Relaxed structures from a DFT study of RhCl(PF3) adsorbed on Rh(111) precovered with 6.0 O per nm²

They can include metastable forms and reference structures, such as a clean host or a free molecule. Learned potentials proposed many of the starting structures, and made any amorphous part.

A slab (ClF3O6PRh65), relaxed in rev-vdW-DF2 with the first 32 atoms held:
76
Lattice="10.7803 0 0 -5.3901 9.336 0 0 0 25" pbc="T T F"
Rh 0 1.556 6
Rh 2.695 1.556 6
Rh 5.39 1.556 6
Rh 8.085 1.556 6
Rh -1.347 3.89 6
Rh 1.347 3.89 6
Rh 4.043 3.89 6
Rh 6.738 3.89 6
Rh -2.695 6.224 6
Rh 0 6.224 6
Rh 2.695 6.224 6
Rh 5.39 6.224 6
Rh -4.043 8.558 6
Rh -1.348 8.558 6
Rh 1.348 8.558 6
Rh 4.043 8.558 6
Rh 1.347 0.778 8.2
Rh 4.043 0.778 8.2
Rh 6.738 0.778 8.2
Rh 9.433 0.778 8.2
Rh 0 3.112 8.2
Rh 2.695 3.112 8.2
Rh 5.39 3.112 8.2
Rh 8.085 3.112 8.2
Rh -1.347 5.446 8.2
Rh 1.347 5.446 8.2
Rh 4.043 5.446 8.2
Rh 6.738 5.446 8.2
Rh -2.695 7.78 8.2
Rh 0 7.78 8.2
Rh 2.695 7.78 8.2
Rh 5.39 7.78 8.2
Rh 4.034 2.342 10.345
Rh -4.038 6.994 10.337
Rh 0.006 9.325 10.345
Rh 0.001 -0.001 10.356
Rh 8.086 0.004 10.354
Rh -1.35 2.346 10.358
Rh 1.337 2.337 10.384
Rh 6.742 2.351 10.393
Rh 0.013 4.657 10.378
Rh 2.715 4.664 10.392
Rh 5.385 4.676 10.414
Rh 8.072 4.666 10.359
Rh -1.346 6.975 10.393
Rh 1.355 7.01 10.361
Rh 4.044 7.009 10.396
Rh -2.692 9.33 10.37
Rh 5.352 1.499 12.444
Rh -1.357 3.916 12.544
Rh -1.332 8.569 12.499
Rh 2.646 1.508 12.557
Rh 8.056 1.537 12.633
Rh -0.049 1.553 12.592
Rh 0.036 6.243 12.557
Rh 2.724 6.277 12.616
Rh 5.346 6.275 12.58
Rh -4.006 8.591 12.57
Rh 1.302 8.581 12.61
Rh 4.008 8.574 12.585
Rh 1.315 3.87 12.696
Rh 6.757 3.876 12.733
Rh -2.656 6.274 12.705
Rh 4.132 3.894 12.752
O 2.705 2.992 13.85
O 6.625 7.097 13.835
O 9.427 0.774 13.867
O -2.549 4.661 13.89
O 1.355 5.553 13.857
O 5.525 3.721 14.282
Rh 6.018 1.885 14.808
Cl 1.261 8.938 14.979
F 3.273 0.567 15.825
P 4.402 1.587 16.199
F 3.533 2.799 16.659
F 4.788 1.004 17.605

A slab (ClF3O6PRh65), relaxed in rev-vdW-DF2 with the first 32 atoms held:
76
Lattice="10.7803 0 0 -5.3901 9.336 0 0 0 25" pbc="T T F"
Rh 0 1.556 6
Rh 2.695 1.556 6
Rh 5.39 1.556 6
Rh 8.085 1.556 6
Rh -1.347 3.89 6
Rh 1.347 3.89 6
Rh 4.043 3.89 6
Rh 6.738 3.89 6
Rh -2.695 6.224 6
Rh 0 6.224 6
Rh 2.695 6.224 6
Rh 5.39 6.224 6
Rh -4.043 8.558 6
Rh -1.348 8.558 6
Rh 1.348 8.558 6
Rh 4.043 8.558 6
Rh 1.347 0.778 8.2
Rh 4.043 0.778 8.2
Rh 6.738 0.778 8.2
Rh 9.433 0.778 8.2
Rh 0 3.112 8.2
Rh 2.695 3.112 8.2
Rh 5.39 3.112 8.2
Rh 8.085 3.112 8.2
Rh -1.347 5.446 8.2
Rh 1.347 5.446 8.2
Rh 4.043 5.446 8.2
Rh 6.738 5.446 8.2
Rh -2.695 7.78 8.2
Rh 0 7.78 8.2
Rh 2.695 7.78 8.2
Rh 5.39 7.78 8.2
Rh -4.032 7.002 10.341
Rh -0.001 9.32 10.347
Rh -0.001 0.003 10.371
Rh -1.343 2.346 10.395
Rh 1.335 2.345 10.365
Rh 4.021 2.347 10.358
Rh 6.742 2.332 10.375
Rh 0.008 4.659 10.361
Rh 2.715 4.664 10.397
Rh 5.392 4.679 10.361
Rh 8.075 4.664 10.371
Rh -1.339 6.982 10.386
Rh 1.345 7.003 10.405
Rh 4.043 7.011 10.39
Rh -2.707 9.333 10.368
Rh 2.693 9.332 10.354
Rh 5.326 1.502 12.446
Rh -1.335 8.595 12.505
Rh 2.683 1.535 12.561
Rh 8.073 1.572 12.631
Rh -1.408 3.919 12.585
Rh 4.143 3.907 12.624
Rh 6.724 3.862 12.593
Rh 2.731 6.258 12.592
Rh 5.349 6.271 12.565
Rh -4.007 8.535 12.575
Rh 1.298 8.572 12.613
Rh 3.997 8.579 12.58
Rh -0.013 1.58 12.689
Rh 1.408 3.878 12.688
Rh -2.715 6.245 12.688
Rh 0.002 6.224 12.694
O 9.382 0.74 13.88
O 1.44 2.273 13.895
O -1.387 5.389 13.895
O 1.468 5.499 13.887
O 6.623 7.044 13.869
O 5.558 3.774 14.179
Rh 6.058 1.954 14.773
Cl 1.268 8.991 14.977
F 3.45 0.468 15.892
P 4.394 1.699 16.108
F 3.329 2.84 16.191
F 4.687 1.508 17.639

A slab (ClF3O6PRh65), relaxed in rev-vdW-DF2 with the first 32 atoms held:
76
Lattice="10.7803 0 0 -5.3901 9.336 0 0 0 25" pbc="T T F"
Rh 0 1.556 6
Rh 2.695 1.556 6
Rh 5.39 1.556 6
Rh 8.085 1.556 6
Rh -1.347 3.89 6
Rh 1.347 3.89 6
Rh 4.043 3.89 6
Rh 6.738 3.89 6
Rh -2.695 6.224 6
Rh 0 6.224 6
Rh 2.695 6.224 6
Rh 5.39 6.224 6
Rh -4.043 8.558 6
Rh -1.348 8.558 6
Rh 1.348 8.558 6
Rh 4.043 8.558 6
Rh 1.347 0.778 8.2
Rh 4.043 0.778 8.2
Rh 6.738 0.778 8.2
Rh 9.433 0.778 8.2
Rh 0 3.112 8.2
Rh 2.695 3.112 8.2
Rh 5.39 3.112 8.2
Rh 8.085 3.112 8.2
Rh -1.347 5.446 8.2
Rh 1.347 5.446 8.2
Rh 4.043 5.446 8.2
Rh 6.738 5.446 8.2
Rh -2.695 7.78 8.2
Rh 0 7.78 8.2
Rh 2.695 7.78 8.2
Rh 5.39 7.78 8.2
Rh 0.005 0.007 10.346
Rh 1.344 2.326 10.346
Rh 9.421 2.341 10.336
Rh 1.35 7.001 10.336
Rh 5.394 0.007 10.365
Rh 8.09 0.02 10.403
Rh 4.053 2.337 10.374
Rh 6.74 2.346 10.365
Rh -0.014 4.654 10.403
Rh 2.695 4.667 10.364
Rh 5.395 4.666 10.409
Rh 8.077 4.66 10.365
Rh -1.352 6.995 10.365
Rh 4.043 7.003 10.364
Rh 6.741 6.992 10.374
Rh -2.675 9.324 10.418
Rh -0.028 1.572 12.534
Rh -0.003 6.226 12.499
Rh 1.345 8.56 12.5
Rh 2.662 1.545 12.596
Rh 5.378 1.519 12.565
Rh 1.356 3.905 12.562
Rh -2.669 6.254 12.566
Rh 2.635 6.259 12.581
Rh 4.034 8.543 12.563
Rh -4.049 8.592 12.596
Rh 8.088 1.485 12.701
Rh -1.285 3.924 12.701
Rh 3.988 3.89 12.654
Rh 5.363 6.272 12.654
Rh -1.362 8.568 12.746
Rh 6.684 3.922 12.922
O 6.631 2.14 13.901
O -1.248 2.277 13.869
O 2.585 3.071 13.873
O 5.199 4.779 13.933
O -2.58 4.859 13.901
O 5.37 7.895 13.873
Rh 0.368 7.566 14.617
Cl 2.355 6.417 14.971
P -1.46 8.644 15.22
F 3.725 0.856 15.436
F -2.926 8.106 15.438
F -1.03 8.383 16.764

A slab (ClF3O6PRh65), relaxed in rev-vdW-DF2 with the first 32 atoms held:
76
Lattice="10.7803 0 0 -5.3901 9.336 0 0 0 25" pbc="T T F"
Rh 0 1.556 6
Rh 2.695 1.556 6
Rh 5.39 1.556 6
Rh 8.085 1.556 6
Rh -1.347 3.89 6
Rh 1.347 3.89 6
Rh 4.043 3.89 6
Rh 6.738 3.89 6
Rh -2.695 6.224 6
Rh 0 6.224 6
Rh 2.695 6.224 6
Rh 5.39 6.224 6
Rh -4.043 8.558 6
Rh -1.348 8.558 6
Rh 1.348 8.558 6
Rh 4.043 8.558 6
Rh 1.347 0.778 8.2
Rh 4.043 0.778 8.2
Rh 6.738 0.778 8.2
Rh 9.433 0.778 8.2
Rh 0 3.112 8.2
Rh 2.695 3.112 8.2
Rh 5.39 3.112 8.2
Rh 8.085 3.112 8.2
Rh -1.347 5.446 8.2
Rh 1.347 5.446 8.2
Rh 4.043 5.446 8.2
Rh 6.738 5.446 8.2
Rh -2.695 7.78 8.2
Rh 0 7.78 8.2
Rh 2.695 7.78 8.2
Rh 5.39 7.78 8.2
Rh 10.771 0.001 10.331
Rh 4.03 2.343 10.344
Rh 9.428 2.326 10.339
Rh 1.353 7.004 10.348
Rh 0.007 9.326 10.337
Rh 8.084 0.009 10.426
Rh 1.329 2.321 10.414
Rh 6.738 2.329 10.399
Rh -0.002 4.665 10.383
Rh 2.707 4.659 10.363
Rh 5.39 4.664 10.365
Rh 8.087 4.657 10.372
Rh -4.043 7.008 10.354
Rh -1.339 6.998 10.406
Rh 4.042 7 10.399
Rh -2.697 9.324 10.377
Rh 5.342 1.552 12.532
Rh -1.345 3.864 12.55
Rh 2.678 1.587 12.554
Rh 1.377 3.872 12.565
Rh 4.032 3.879 12.643
Rh 6.727 3.906 12.624
Rh -2.715 6.234 12.589
Rh 2.732 6.208 12.612
Rh 5.358 6.21 12.568
Rh 3.977 8.503 12.606
Rh -4.08 8.568 12.561
Rh 1.353 8.561 12.616
Rh 7.99 1.541 12.711
Rh 0.028 1.566 12.705
Rh -0.043 6.176 12.694
Rh -1.416 8.517 12.684
O 3.988 0.834 13.836
O 6.725 5.514 13.841
O 5.341 9.203 13.84
O 9.377 2.39 13.86
O 1.422 5.375 13.851
O 0.054 7.805 13.859
Rh 6.345 2.451 14.686
Cl 4.357 3.692 14.991
F -2.132 4.415 15.854
P 7.61 3.298 16.231
F 8.57 2.339 17.028
F 6.931 4.027 17.451
